Relaxed structures: R-3m PtTe(0001) on F-43m BAs(111)B

3 cells of PtTe(0001) on 4 of BAs(111)B, with [1-100] along [10-1]; the film is strained by −1.4% and −1.4% in the plane and +2.2% along its normal. The learned potential PET-MAD placed the film on the substrate, for up to three pairs of terminations. DFT then relaxed up to 6 Å on each side of the interface, with the rest of the substrate held and the rest of the film rigid, and the same atoms of each slab alone.

The strained slab of R-3m PtTe(0001) alone (12 Pt and 12 Te atoms), relaxed in r2SCAN+rVV10:
24
Lattice="6.7606 0 0 -3.3803 5.8548 0 0 0 24" pbc="T T F"
Te 0.547 0.956 6.535
Te 3.928 2.907 6.534
Te 0.547 4.859 6.534
Pt 5.055 0.957 7.813
Pt 1.675 2.909 7.813
Pt -1.705 4.86 7.813
Pt 2.801 0.956 9.316
Pt -0.579 2.907 9.316
Pt 2.801 4.859 9.316
Te 0.544 0.95 10.603
Te 3.925 2.902 10.603
Te 0.544 4.854 10.603
Te 5.056 0.958 13.373
Te 1.675 2.91 13.373
Te -1.705 4.862 13.373
Pt 2.803 0.956 14.665
Pt -0.577 2.908 14.665
Pt 2.803 4.86 14.665
Pt 0.55 0.956 16.174
Pt 3.931 2.908 16.174
Pt 0.55 4.86 16.174
Te 5.057 0.956 17.456
Te 1.677 2.907 17.456
Te -1.704 4.859 17.456

The interface (32 As, 32 B, 12 Pt and 12 Te atoms), relaxed in r2SCAN+rVV10:
88
Lattice="6.7606 0 0 -3.3803 5.8548 0 0 0 50.4" pbc="T T F"
As -1.663 2.957 7.477
B -0.207 2.083 8.976
B 3.592 2.073 8.965
B -1.673 4.651 9.029
B 1.708 4.896 9.26
As 0.042 0.033 9.489
As 3.377 0.029 9.488
As 1.701 2.927 9.489
As 5.051 2.939 10.122
B 0.003 0.014 11.693
B 3.379 0.015 11.692
B 1.688 2.916 11.711
B 5.073 2.915 12.041
As 1.693 0.97 12.411
As 5.07 0.942 12.472
As 0.022 3.932 12.469
As 3.355 3.919 12.464
B 1.69 0.976 14.526
B 5.07 0.976 14.526
B 0 3.903 14.526
B 3.38 3.903 14.526
As 0 1.952 15.216
As 3.38 1.952 15.216
As -1.69 4.879 15.216
As 1.69 4.879 15.216
B 0 1.952 17.286
B 3.38 1.952 17.286
B -1.69 4.879 17.286
B 1.69 4.879 17.286
As 0 0 17.976
As 3.38 0 17.976
As -1.69 2.927 17.976
As 1.69 2.927 17.976
B 0 0 20.046
B 3.38 0 20.046
B -1.69 2.927 20.046
B 1.69 2.927 20.046
As 1.69 0.976 20.736
As 5.07 0.976 20.736
As 0 3.903 20.736
As 3.38 3.903 20.736
B 1.69 0.976 22.806
B 5.07 0.976 22.806
B 0 3.903 22.806
B 3.38 3.903 22.806
As 0 1.952 23.496
As 3.38 1.952 23.496
As -1.69 4.879 23.496
As 1.69 4.879 23.496
B 3.381 1.956 25.457
B -0.005 1.951 25.611
B -1.693 4.891 25.613
B 1.697 4.882 25.612
As -0.002 0.006 26.308
As 3.388 0.054 26.258
As 1.73 2.901 26.255
As 5.025 2.914 26.257
B 2.46 2.476 28.147
B 3.397 0.903 28.151
B 4.292 2.505 28.153
B 6.745 0.022 28.358
As 1.654 0.917 29.303
As 5.143 0.988 29.3
As 3.342 3.983 29.3
Te 3.417 2.062 32.048
Te 0.029 4.021 31.96
Te 0.03 0.11 32.11
Pt 4.509 0.085 33.336
Pt 1.151 2.104 33.323
Pt -2.187 4.004 33.33
Pt 2.264 0.122 34.832
Pt -1.096 2.043 34.831
Pt 2.3 4.019 34.836
Te 0.023 0.106 36.128
Te 3.412 2.055 36.104
Te 0.025 4.011 36.082
Te 4.533 0.099 38.909
Te 1.153 2.05 38.909
Te -2.227 4.002 38.909
Pt 2.28 0.097 40.201
Pt -1.1 2.049 40.201
Pt 2.28 4 40.201
Pt 0.028 0.097 41.71
Pt 3.408 2.049 41.71
Pt 0.028 4 41.71
Te 4.534 0.096 42.993
Te 1.154 2.048 42.993
Te -2.226 4 42.993
